Relaxed surfaces of Hg3Be4Te7 (C2)

Miller indices refer to the conventional cell with roughly a = 13.3 Å, b = 6.1 Å, c = 9.5 Å, beta = 99.0°. A slab's termination, or an adsorbate's site, needn't be the most stable one. Unless it was free, the lattice is the bulk crystal's, which may come from another functional.

A (102) slab (20 Be, 15 Hg and 35 Te atoms), relaxed in r2SCAN:
70
Lattice="6.0949 0 0 0 29.6861 0 0 0 23.1856" pbc="T T F"
Te 4.521 0.532 6.866
Te 4.228 4.455 7.047
Te 4.168 17.053 7.153
Te 4.929 25.5 7.228
Te 4.687 13.181 7.328
Te 4.677 8.372 7.36
Te 4.739 20.907 7.467
Hg 3.478 27.805 7.687
Be 3.367 2.376 7.824
Hg 3.417 10.781 7.827
Be 3.327 6.493 7.905
Hg 3.406 23.297 7.892
Be 3.312 15.004 7.999
Be 3.34 19.09 8.051
Hg 5.941 0.065 9.282
Hg 5.956 4.372 9.262
Te 1.458 6.699 9.329
Be 5.988 8.597 9.422
Te 1.061 10.763 9.37
Be 5.959 12.928 9.416
Hg 5.944 17.079 9.369
Be 5.99 25.488 9.425
Te 1.708 2.228 9.51
Te 1.106 23.333 9.457
Te 1.518 14.788 9.564
Te 1.559 19.331 9.617
Be 5.985 21.177 9.558
Te 1.446 27.412 9.57
Te 4.544 13.061 11.443
Te 4.188 0.013 11.539
Hg 2.961 10.722 11.462
Te 4.615 25.705 11.516
Be 2.935 27.58 11.524
Be 2.959 2.133 11.616
Te 4.783 8.535 11.593
Be 2.959 14.937 11.57
Te 4.188 17.057 11.647
Hg 2.984 23.378 11.593
Te 4.544 4.009 11.743
Hg 2.961 6.348 11.724
Be 2.935 19.176 11.662
Te 4.615 21.05 11.67
Te 1.518 2.282 13.621
Te 1.446 19.344 13.616
Be 5.985 25.578 13.628
Te 1.559 27.425 13.568
Te 1.708 14.842 13.676
Te 1.106 23.423 13.729
Be 5.959 4.141 13.77
Te 1.061 6.307 13.816
Be 5.988 8.473 13.764
Be 5.99 21.268 13.761
Hg 5.944 29.677 13.817
Te 1.458 10.371 13.857
Hg 5.956 12.698 13.924
Hg 5.941 17.005 13.904
Be 3.34 27.666 15.135
Be 3.312 2.066 15.187
Be 3.327 10.577 15.28
Hg 3.406 23.459 15.293
Hg 3.417 6.289 15.359
Be 3.367 14.694 15.361
Hg 3.478 18.951 15.499
Te 4.739 25.849 15.719
Te 4.677 8.698 15.826
Te 4.687 3.889 15.858
Te 4.168 0.016 16.032
Te 4.929 21.256 15.958
Te 4.228 12.615 16.138
Te 4.521 16.538 16.32

A (421) slab (20 Be, 15 Hg and 35 Te atoms), relaxed in r2SCAN with the first 14 atoms held:
70
Lattice="12.8566 0 0 -1.491 14.0161 0 0 0 23.2259" pbc="T T F"
Te -0.038 4.346 11.374
Te 7.003 6.327 11.426
Be 3.544 1.086 11.637
Be 10.759 3.049 11.647
Be 4.878 5.101 11.619
Hg -0.667 7.083 11.641
Te 8.749 10.674 11.639
Be 7.923 13.019 11.631
Te 5.379 2.701 11.692
Te 1.772 8.502 11.652
Hg 6.412 9.092 11.659
Hg 0.633 11.096 11.671
Te 11.291 0.621 11.801
Te 2.891 12.784 11.852
Te 11.292 0.146 6.911
Te 5.533 2.192 6.983
Te 0.466 4.338 7.25
Te 2.506 12.604 7.194
Te 7.405 6.592 7.34
Te 1.702 8.689 7.45
Te 8.526 10.432 7.472
Hg 11.117 2.75 7.797
Hg 5.321 4.83 7.814
Be 3.803 0.849 7.915
Hg -0.336 6.885 7.935
Be 8.189 12.753 7.924
Be 6.839 8.819 8.009
Be 1.032 10.904 7.994
Te 4.917 9.354 9.279
Te -0.886 11.311 9.322
Hg 12.717 0.041 9.385
Hg 6.997 2.117 9.398
Be 1.485 3.985 9.443
Hg 4.2 12.101 9.392
Be 8.498 6.055 9.47
Te 10.377 7.634 9.546
Be 2.879 8.002 9.489
Be 9.868 10.021 9.478
Te 2.265 1.6 9.57
Te 6.666 13.487 9.572
Te 9.319 3.719 9.693
Te 3.38 5.576 9.696
Te 6.331 13.437 13.522
Te 2.067 1.389 13.577
Te 9.569 3.564 13.72
Te 3.754 5.732 13.702
Be 12.787 0.176 13.791
Hg 1.402 4.117 13.841
Be 2.934 8.053 13.783
Be 9.912 10.175 13.821
Be 4.278 12.127 13.841
Hg 7.098 2.136 13.915
Hg 8.449 6.172 13.885
Te 10.749 7.844 13.942
Te 4.821 9.68 13.899
Te -1.068 11.762 13.866
Be 11.238 3.078 15.314
Be -0.354 6.974 15.277
Be 6.652 9.024 15.281
Be 5.36 5.205 15.371
Hg 1.13 10.943 15.379
Hg 8.351 13.032 15.416
Hg 4.087 1.086 15.485
Te 1.577 8.247 15.812
Te 8.572 10.309 15.876
Te 11.818 0.853 15.951
Te -0.133 4.749 16.114
Te 3.309 12.499 16.052
Te 6.904 6.819 16.155
Te 5.836 3.063 16.282

A (22-3) slab (20 Be, 15 Hg and 35 Te atoms), relaxed in r2SCAN with the first 14 atoms held:
70
Lattice="7.3175 0 0 -3.093 24.3127 0 0 0 23.4213" pbc="T T F"
Te 4.946 0.697 11.428
Te 4.374 11.532 11.473
Te -0.307 18.06 11.485
Be 4.464 13.98 11.6
Be 7.297 0.056 11.67
Hg 4.767 3.513 11.719
Te 2.109 4.458 11.666
Be 2.258 6.943 11.734
Hg -0.335 10.476 11.679
Be 2.018 17.305 11.771
Hg -0.537 20.859 11.754
Te 2.147 14.826 11.897
Te 4.161 21.907 11.915
Te -0.061 7.673 11.993
Te -0.487 8.076 6.963
Te 2.26 14.516 6.958
Te 4.405 21.492 6.954
Te 4.509 0.925 7.324
Te -0.801 18.274 7.432
Te 2.325 4.033 7.488
Te 4.561 11.28 7.502
Hg 1.782 6.733 7.796
Hg 3.885 24.078 7.804
Be -0.632 10.242 7.912
Hg 1.662 17.069 7.852
Be -0.933 20.623 7.919
Be 4.483 3.185 8.043
Be 4.226 13.632 7.964
Te 6.164 4.234 9.329
Te 1.021 11.162 9.331
Te 0.501 21.899 9.314
Be 3.588 0.061 9.427
Hg 0.95 14.006 9.443
Hg 3.182 20.904 9.43
Hg 5.993 7.096 9.496
Be 3.359 10.452 9.491
Te -1.779 14.865 9.54
Be -1.679 17.356 9.535
Be 1.18 3.409 9.566
Te 1.298 0.927 9.763
Te 3.324 8.004 9.776
Te 3.33 18.101 9.856
Te 1.01 1.101 13.61
Te 3.627 7.67 13.632
Te -1.548 14.602 13.575
Be 1.11 3.546 13.797
Te 2.983 18.352 13.784
Hg 3.676 0.218 13.927
Be 0.806 13.996 13.881
Hg -1.65 17.396 13.917
Be 3.11 20.834 13.936
Te 6.098 4.452 14.045
Be 5.939 6.946 13.953
Hg 3.504 10.478 13.972
Te 0.826 11.523 14.071
Te 0.8 21.658 14.118
Be 4.524 3.297 15.423
Be 1.553 17.304 15.376
Hg 1.814 6.677 15.521
Be -0.657 10.328 15.49
Be -0.775 20.516 15.456
Hg 4.032 13.667 15.589
Hg 3.85 24.016 15.632
Te 2.287 3.984 15.91
Te -0.547 7.982 16.031
Te 1.632 14.987 15.973
Te 4.352 21.326 16.003
Te -0.405 18.315 16.275
Te 4.704 1.143 16.395
Te 4.662 11.124 16.476

A (30-1) slab (20 Be, 15 Hg and 35 Te atoms), relaxed in r2SCAN with the first 14 atoms held:
70
Lattice="6.0949 0 0 0 29.5955 0 0 0 23.2915" pbc="T T F"
Te 4.619 14.448 11.37
Te 4.688 10.426 11.451
Be 0.004 4.085 11.619
Te 4.878 6.235 11.646
Be 6.076 12.485 11.567
Hg 0.029 21.033 11.646
Te 4.228 23.144 11.592
Hg 0.025 25.237 11.593
Be 0.004 8.386 11.672
Hg 0.025 16.829 11.698
Te 4.228 18.923 11.7
Be 6.076 29.581 11.724
Te 4.688 2.045 11.841
Te 4.619 27.618 11.922
Te 4.557 5.71 6.949
Te 4.682 1.74 7.11
Te 4.794 27.26 7.149
Te 4.162 14.665 7.22
Te 4.043 10.301 7.292
Te 4.438 19.257 7.482
Te 4.568 23.164 7.526
Be 5.646 3.8 7.857
Hg 5.623 8.097 7.88
Hg 5.663 12.442 7.923
Hg 5.693 16.836 7.915
Be 5.706 29.328 7.919
Be 5.733 25.207 7.967
Be 5.709 21.155 8.115
Te 1.644 20.991 9.349
Te 1.593 25.022 9.275
Hg 3.126 1.92 9.449
Hg 3.141 6.184 9.355
Be 3.093 14.63 9.413
Be 3.021 23.042 9.433
Te 1.236 4.044 9.517
Be 3.052 10.476 9.515
Te 1.859 16.798 9.515
Be 3.087 18.957 9.494
Hg 3.209 27.342 9.477
Te 1.232 29.39 9.633
Te 1.674 12.563 9.702
Te 1.563 8.509 9.76
Te 1.563 3.962 13.532
Te 1.674 29.503 13.589
Te 1.232 12.676 13.658
Be 3.052 1.995 13.776
Te 1.236 8.427 13.775
Hg 3.126 10.551 13.843
Hg 3.209 14.724 13.814
Be 3.087 23.109 13.797
Te 1.859 25.268 13.776
Hg 3.141 6.287 13.936
Be 3.021 19.024 13.859
Te 1.644 21.076 13.943
Be 3.093 27.436 13.878
Te 1.593 17.044 14.017
Be 5.709 20.911 15.177
Be 5.733 16.859 15.325
Hg 5.663 0.028 15.369
Hg 5.623 4.373 15.412
Be 5.646 8.671 15.435
Be 5.706 12.739 15.372
Hg 5.693 25.23 15.376
Te 4.568 18.902 15.766
Te 4.438 22.809 15.809
Te 4.043 2.17 16
Te 4.794 14.806 16.143
Te 4.162 27.401 16.072
Te 4.682 10.731 16.182
Te 4.557 6.76 16.343
